Relaxed structures: Hg0.6875Zn0.3125S/Hg0.0625Zn0.9375Se on GaAs(001)

Each layer is strained to the substrate's lattice, and an alloy is one quasirandom cell.

A superlattice of the two layers (Hg20S24Se24Zn28), relaxed in r2SCAN:
96
Lattice="7.9917 0 0 0 7.9917 0 0 0 34.7127" pbc="T T T"
Hg 0.02 4.006 0.627
Zn 4.01 0.027 0.701
Hg 3.979 4.005 0.66
Hg 0.045 0.026 0.757
S 2.173 0.012 2.139
S 5.869 0.038 2.099
S 1.988 3.998 2.215
S 6.01 3.971 2.171
Hg 5.982 6.009 3.639
Hg 2.049 1.996 3.76
Hg 5.954 1.996 3.75
Hg 2.087 6.006 3.755
S 0 1.996 5.248
S 7.986 6.006 5.178
S 4.07 5.851 5.335
S 4.007 2.142 5.396
Hg 4.018 7.973 6.697
Zn 4.024 4.024 6.784
Hg 7.925 4.032 6.798
Hg 7.922 7.968 6.77
S 2.126 4.129 8.127
S 1.994 7.862 8.212
S 5.84 3.981 8.27
S 5.966 7.985 8.343
Hg 2.039 2.023 9.541
Zn 2.032 5.981 9.536
Zn 5.955 5.976 9.539
Zn 5.946 1.986 9.556
S 7.99 5.945 10.709
S 7.859 2.026 10.844
S 3.99 6.135 10.849
S 4.123 1.855 10.989
Hg 4.005 4.047 12.24
Hg 7.97 7.943 12.303
Zn 4.021 7.955 12.349
Hg 7.936 4.043 12.395
S 2.119 7.963 13.702
S 2.018 3.978 13.817
S 5.87 7.922 13.763
S 5.929 4 13.894
Hg 2.057 1.943 15.323
Hg 5.912 1.926 15.337
Hg 2.063 5.999 15.332
Hg 5.924 5.998 15.442
S 7.986 2.096 16.809
S 0.022 5.873 16.849
S 3.977 1.959 17.004
S 3.958 5.987 17.034
Hg 7.984 0.005 18.239
Zn 0.002 3.97 18.176
Zn 3.971 7.977 18.249
Zn 3.975 3.964 18.254
Se 1.97 3.98 19.64
Se 6.002 3.983 19.62
Se 2.098 7.986 19.775
Se 5.866 7.985 19.757
Zn 2.004 2.025 21.093
Zn 5.972 2.026 21.081
Zn 2.002 5.951 21.085
Zn 5.975 5.951 21.074
Se 3.992 2.002 22.493
Se 7.981 1.993 22.468
Se 3.992 5.974 22.485
Se 7.982 5.985 22.463
Zn 3.994 3.991 23.868
Zn 7.987 3.99 23.865
Zn 3.995 7.981 23.877
Zn 7.988 7.983 23.87
Se 2.006 3.997 25.243
Se 5.981 3.997 25.245
Se 1.995 -0.001 25.282
Se 5.994 -0.001 25.284
Zn 2.021 2.02 26.655
Zn 5.976 2.02 26.657
Zn 2.023 5.974 26.658
Zn 5.976 5.974 26.659
Se 0.005 2.147 28.008
Se 0.005 5.862 28.005
Se 4.001 2.024 28.092
Se 4.002 5.999 28.091
Hg 0.011 0.008 29.5
Zn 4.015 0.019 29.473
Zn 4.018 4.015 29.52
Zn 0.019 4.008 29.584
Se 2.144 0.016 31.006
Se 5.877 0.018 31.015
Se 2.043 4.018 30.963
Se 5.988 4.019 30.968
Zn 2.066 2.018 32.371
Zn 5.966 2.02 32.381
Zn 2.065 6.016 32.386
Zn 5.964 6.017 32.392
Se 0.023 1.981 33.676
Se 0.02 6.044 33.692
Se 4.01 1.899 33.836
Se 4.011 6.123 33.853
